Relaxed point defects in Sm4RhSn4 (C2/m)

Each is one defect in a periodic cell, named by the atoms that it adds and removes. Nearby atoms may have rearranged, and its site needn't be the most stable one. Unless it was free, the lattice is the bulk crystal's, which may come from another functional.

One Sn vacancy (Rh12Sm48Sn47, net moment 2.8 μB), relaxed in r2SCAN:
107
Lattice="5.6912 6.8259 -0.0078 5.6912 -6.8259 -0.0078 -1.3538 0 -37.1859" pbc="T T T"
Sn 5.364 -4.551 -36.098
Sm 2.797 -2.276 -36.097
Sn 5.364 0 -36.099
Sm 8.489 0 -36.103
Sm 2.797 2.276 -36.097
Sn 5.364 4.551 -36.098
Sn 3.289 -4.55 -33.896
Sm 5.866 -2.275 -33.912
Sm 0.175 0 -33.901
Sn 3.289 0 -33.897
Sm 5.866 2.275 -33.912
Sn 3.289 4.55 -33.896
Sn 5.358 -4.548 -31.713
Sm 2.814 -2.273 -31.704
Sn 5.362 0 -31.715
Sm 8.505 0 -31.714
Sm 2.814 2.273 -31.704
Sn 5.358 4.548 -31.713
Sn 3.473 -4.546 -29.451
Sn 3.473 4.546 -29.451
Sm 5.868 -2.27 -29.393
Sm 0.177 0 -29.395
Sn 3.482 0 -29.446
Sm 5.868 2.27 -29.393
Sm 2.68 -2.259 -27.375
Sm 8.372 0 -27.398
Sm 2.68 2.259 -27.375
Rh 5.215 -4.555 -27.342
Rh 5.202 0 -27.297
Rh 5.215 4.555 -27.342
Sn 6.008 -2.294 -26.203
Sn 0.293 0 -26.199
Sn 6.008 2.294 -26.203
Sn 3.354 -4.552 -25.238
Sn 3.367 0 -25.174
Sn 3.354 4.552 -25.238
Rh 4.142 -2.304 -24.07
Rh 9.791 0 -24.08
Rh 4.142 2.304 -24.07
Sm 6.666 -4.591 -23.999
Sm 6.657 0 -24.047
Sm 6.666 4.591 -23.999
Sm 3.507 -4.498 -22.085
Sm 3.507 4.498 -22.085
Sn 5.903 -2.254 -21.95
Sm 3.461 0 -21.982
Sn 5.903 2.254 -21.95
Sn 0.101 0 -21.877
Sm 6.527 -4.576 -19.711
Sn 3.97 -2.327 -19.674
Sm 6.563 0 -19.694
Sn 3.97 2.327 -19.674
Sm 6.527 4.576 -19.711
Sn 0.248 0 -17.562
Sm 3.497 -4.593 -17.453
Sn 6.058 -2.272 -17.51
Sm 3.465 0 -17.487
Sn 6.058 2.272 -17.51
Sm 3.497 4.593 -17.453
Sm 6.553 -4.561 -15.221
Sn 4.154 -2.281 -15.242
Sm 6.55 0 -15.206
Sn 9.865 0 -15.2
Sn 4.154 2.281 -15.242
Sm 6.553 4.561 -15.221
Sm 3.36 -4.541 -13.174
Sm 3.372 0 -13.171
Sm 3.36 4.541 -13.174
Rh 5.875 -2.275 -13.108
Rh 0.192 0 -13.063
Rh 5.875 2.275 -13.108
Sn 6.689 -4.545 -12.017
Sn 6.681 0 -12.012
Sn 6.689 4.545 -12.017
Sn 4.025 -2.276 -10.988
Sn 9.703 0 -10.99
Sn 4.025 2.276 -10.988
Rh 4.834 -4.552 -9.887
Rh 4.83 0 -9.884
Rh 4.834 4.552 -9.887
Sm 7.341 -2.273 -9.824
Sm 1.649 0 -9.819
Sm 7.341 2.273 -9.824
Sn 6.557 -4.551 -7.755
Sm 4.166 -2.275 -7.805
Sn 6.557 0 -7.754
Sm 9.857 0 -7.809
Sm 4.166 2.275 -7.805
Sn 6.557 4.551 -7.755
Sn 4.669 -4.55 -5.49
Sm 7.217 -2.276 -5.499
Sm 1.526 0 -5.493
Sn 4.67 0 -5.491
Sm 7.217 2.276 -5.499
Sn 4.669 4.55 -5.49
Sn 6.741 -4.551 -3.308
Sm 4.164 -2.275 -3.293
Sn 6.741 0 -3.309
Sm 9.855 0 -3.301
Sm 4.164 2.275 -3.293
Sn 6.741 4.551 -3.308
Sn 4.667 -4.551 -1.105
Sm 7.234 -2.275 -1.108
Sm 1.543 0 -1.1
Sn 4.667 0 -1.105
Sm 7.234 2.275 -1.108
Sn 4.667 4.551 -1.105
